Relaxed surfaces of CsAlSb4 (Pnma)

Miller indices refer to the conventional cell with roughly a = 10.7 Å, b = 4.3 Å, c = 18.7 Å. A slab's termination, or an adsorbate's site, needn't be the most stable one. Unless it was free, the lattice is the bulk crystal's, which may come from another functional.

A (001) slab (8 Al, 8 Cs and 32 Sb atoms), relaxed in r2SCAN with the first 24 atoms held:
48
Lattice="8.5449 0 0 0 10.97 0 0 0 35.2021" pbc="T T F"
Sb 1.068 6.404 13.847
Sb 5.341 6.404 13.847
Sb 3.204 9.995 14.141
Sb 7.477 9.995 14.141
Sb 3.204 4.51 14.215
Sb 7.477 4.51 14.215
Sb 1.068 0.919 14.509
Sb 5.341 0.919 14.509
Al 1.068 7.343 16.37
Al 5.341 7.343 16.37
Sb 3.204 8.924 16.787
Sb 7.477 8.924 16.787
Cs 3.204 1.919 17.601
Cs 7.477 1.919 17.601
Sb 1.068 5.16 17.978
Sb 5.341 5.16 17.978
Sb 3.204 5.81 19.789
Sb 7.477 5.81 19.789
Cs 1.068 9.051 20.166
Cs 5.341 9.051 20.166
Sb 1.068 2.046 20.98
Sb 5.341 2.046 20.98
Al 3.204 3.627 21.397
Al 7.477 3.627 21.397
Cs 5.341 2.923 8.26
Sb 3.215 10.72 8.571
Sb 7.466 10.72 8.571
Sb 1.068 10.66 10.41
Sb 5.341 10.605 10.452
Cs 3.182 7.42 10.815
Cs 7.499 7.42 10.815
Sb 3.202 3.45 11.556
Sb 7.479 3.45 11.556
Al 1.068 1.89 11.982
Al 5.341 1.873 12.006
Sb 3.215 10.174 23.197
Sb 7.466 10.174 23.197
Sb 1.068 6.346 23.587
Sb 5.341 6.432 23.646
Sb 1.068 1.094 23.656
Sb 5.341 1.114 23.665
Sb 3.24 4.436 23.967
Sb 7.441 4.436 23.967
Al 3.241 8.591 25.294
Al 7.44 8.591 25.294
Sb 1.068 7.448 26.281
Sb 5.341 7.412 26.378
Cs 1.068 3.603 26.902

A (101) slab (8 Al, 8 Cs and 32 Sb atoms), relaxed in r2SCAN:
48
Lattice="4.2724 0 0 0 21.7856 0 0 0 33.9115" pbc="T T F"
Sb 1.068 0.051 8.482
Sb 3.204 4.146 8.675
Cs 3.204 10.031 8.697
Al 3.204 1.483 8.934
Sb 3.204 13.931 9.327
Cs 3.204 18.81 9.701
Sb 1.068 15.506 10.318
Sb 1.068 7.367 10.382
Sb 1.068 4.528 10.563
Sb 1.068 11.619 11.481
Sb 3.204 0.77 11.672
Al 3.204 7.791 11.947
Sb 1.068 20.77 12.381
Al 1.068 14.068 12.614
Sb 3.204 10.308 12.929
Sb 3.204 17.33 13.745
Sb 3.204 6.06 13.993
Sb 3.204 14.509 14.181
Cs 1.068 2.852 14.429
Al 1.068 20.639 15.097
Sb 1.068 7.293 15.466
Sb 1.068 17.984 15.565
Cs 1.068 11.542 15.941
Sb 3.204 0.027 16.229
Sb 1.068 5.497 17.683
Cs 3.204 15.768 17.97
Sb 3.204 9.326 18.347
Sb 3.204 20.016 18.446
Al 3.204 6.67 18.815
Cs 3.204 2.672 19.483
Sb 1.068 12.8 19.73
Sb 1.068 21.249 19.919
Sb 1.068 9.98 20.166
Sb 1.068 17.001 20.983
Al 3.204 13.242 21.297
Sb 3.204 6.539 21.53
Al 1.068 19.518 21.965
Sb 1.068 4.753 22.239
Sb 3.204 15.69 22.431
Sb 3.204 0.996 23.348
Sb 3.204 19.943 23.53
Sb 3.204 11.803 23.593
Cs 1.068 8.499 24.211
Sb 1.068 13.379 24.585
Al 1.068 4.041 24.977
Sb 1.068 1.378 25.237
Cs 1.068 17.279 25.214
Sb 3.204 5.472 25.429

A (001) slab (4 Al, 4 Cs and 16 Sb atoms), relaxed in r2SCAN with the first 12 atoms held:
24
Lattice="4.2724 0 0 0 10.97 0 0 0 34.3877" pbc="T T F"
Sb 1.068 6.404 13.847
Sb 3.204 9.995 14.141
Sb 3.204 4.51 14.215
Sb 1.068 0.919 14.509
Al 1.068 7.343 16.37
Sb 3.204 8.924 16.787
Cs 3.204 1.919 17.601
Sb 1.068 5.16 17.978
Sb 3.204 5.81 19.789
Cs 1.068 9.051 20.166
Sb 1.068 2.046 20.98
Al 3.204 3.627 21.397
Cs 1.068 2.839 8.369
Sb 3.204 10.66 8.523
Sb 1.068 10.561 10.439
Cs 3.204 7.451 10.838
Sb 3.204 3.425 11.571
Al 1.068 1.82 11.977
Sb 3.204 10.156 23.164
Sb 1.068 6.333 23.504
Sb 1.068 1.051 23.646
Sb 3.204 4.456 23.984
Al 3.204 8.643 25.334
Sb 1.068 7.369 26.232

A (103) slab (8 Al, 8 Cs and 32 Sb atoms), relaxed in r2SCAN with the first 26 atoms held:
48
Lattice="4.2724 0 0 0 37.9122 0 0 0 30.8988" pbc="T T F"
Sb 3.204 3.937 12.613
Sb 1.068 33.797 12.839
Sb 3.204 30.092 13.344
Sb 1.068 18.136 13.351
Cs 1.068 22.599 13.383
Sb 3.204 10.905 13.636
Sb 3.204 37.656 13.673
Al 3.204 34.962 13.986
Sb 1.068 12.732 14.257
Sb 1.068 26.445 14.645
Sb 1.068 31.554 14.604
Al 3.204 28.024 15.068
Cs 3.204 6.975 15.289
Cs 1.068 2.369 15.61
Al 1.068 19.232 15.831
Sb 3.204 15.703 16.294
Sb 3.204 20.811 16.254
Sb 3.204 34.525 16.642
Al 1.068 12.295 16.913
Sb 1.068 9.601 17.225
Sb 1.068 36.352 17.263
Cs 3.204 24.658 17.516
Sb 3.204 29.121 17.548
Sb 1.068 17.165 17.555
Sb 3.204 13.46 18.06
Sb 1.068 5.407 18.285
Sb 1.068 3.014 8.709
Sb 3.204 1.147 8.857
Cs 3.204 35.334 10.063
Sb 3.204 11.386 10.741
Sb 3.204 6.076 10.758
Al 1.068 9.839 10.926
Al 1.068 2.782 11.416
Sb 1.068 0.112 11.751
Sb 3.204 19.182 11.822
Sb 1.068 7.479 12.09
Cs 3.204 15.156 12.095
Sb 3.204 1.865 18.809
Cs 1.068 32.101 18.804
Sb 3.204 9.232 19.147
Sb 1.068 28.075 19.077
Al 3.204 6.563 19.483
Al 3.204 37.418 19.973
Sb 1.068 3.269 20.141
Sb 1.068 35.871 20.158
Cs 1.068 11.923 20.836
Sb 1.068 8.198 22.042
Sb 3.204 6.331 22.19

A (102) slab (8 Al, 8 Cs and 32 Sb atoms), relaxed in r2SCAN with the first 29 atoms held:
48
Lattice="4.2724 0 0 0 28.9073 0 0 0 32.6203" pbc="T T F"
Al 1.068 5.012 12.412
Sb 3.204 8.476 12.446
Sb 1.068 26.897 12.462
Al 1.068 12.029 12.656
Sb 1.068 19.337 12.851
Sb 3.204 13.5 13.369
Al 3.204 20.808 13.563
Sb 3.204 5.94 13.757
Sb 1.068 24.361 13.773
Al 3.204 27.825 13.807
Sb 3.204 1.622 14.008
Sb 1.068 9.674 13.96
Cs 3.204 17.04 15.333
Sb 3.204 12.59 16.075
Sb 3.204 21.417 16.205
Sb 3.204 26.895 16.334
Cs 1.068 3.836 16.405
Cs 3.204 8.42 16.957
Sb 1.068 14.268 17.028
Sb 1.068 19.745 17.157
Sb 1.068 28.573 17.288
Cs 1.068 24.123 18.029
Sb 3.204 2.582 19.402
Sb 1.068 10.634 19.354
Sb 1.068 6.315 19.605
Al 1.068 13.338 19.555
Sb 3.204 16.802 19.589
Al 1.068 20.355 19.799
Sb 1.068 27.663 19.993
Cs 3.204 8.769 8.479
Sb 3.204 12.994 8.774
Sb 3.204 3.927 9.317
Sb 1.068 5.725 9.799
Cs 3.204 0.019 10.036
Sb 1.068 11.579 9.988
Cs 1.068 15.696 10.905
Sb 1.068 2.335 12.188
Sb 3.204 23.184 12.246
Sb 3.204 21.843 19.866
Al 3.204 0.186 20.261
Sb 1.068 3.799 20.925
Sb 3.204 14.27 20.889
Al 3.204 7.205 21.001
Sb 1.068 17.983 21.136
Sb 3.204 9.895 21.162
Cs 1.068 12.244 23.322
Sb 3.204 6.454 23.622
Sb 1.068 8.306 23.849
